Relaxed structures: La2MoN2O2

Hydrostatic pressure was applied to La2MoN2O2. The atoms and the lattice relaxed at each pressure.

La2MoN2O2 (P-6m2), spin-polarized, unstable to distortion according to a learned potential, relaxed in PBE:
{"group": "P-6m2", "cell": {"a": 3.524, "c": 10.001}, "sites": [["La", "2h", "1/3", "2/3", 0.1648], ["Mo", "1b", 0, 0, 0.5], ["N", "1a", 0, 0, 0], ["N", "1f", "2/3", "1/3", 0.5], ["O", "2g", 0, 0, 0.2904]]}

La2MoN2O2 (P-6m2), at 2.5 GPa, spin-polarized, relaxed in PBE:
{"group": "P-6m2", "cell": {"a": 3.504, "c": 9.95}, "sites": [["La", "2h", "1/3", "2/3", 0.1646], ["Mo", "1b", 0, 0, 0.5], ["N", "1a", 0, 0, 0], ["N", "1f", "2/3", "1/3", 0.5], ["O", "2g", 0, 0, 0.2904]]}

La2MoN2O2 (P-6m2), at 5 GPa, spin-polarized, relaxed in PBE:
{"group": "P-6m2", "cell": {"a": 3.484, "c": 9.905}, "sites": [["La", "2h", "1/3", "2/3", 0.1644], ["Mo", "1b", 0, 0, 0.5], ["N", "1a", 0, 0, 0], ["N", "1f", "2/3", "1/3", 0.5], ["O", "2g", 0, 0, 0.2904]]}

La2MoN2O2 (P-6m2), at 10 GPa, spin-polarized, relaxed in PBE:
{"group": "P-6m2", "cell": {"a": 3.45, "c": 9.82}, "sites": [["La", "2h", "1/3", "2/3", 0.1641], ["Mo", "1b", 0, 0, 0.5], ["N", "1a", 0, 0, 0], ["N", "1f", "2/3", "1/3", 0.5], ["O", "2g", 0, 0, 0.2904]]}
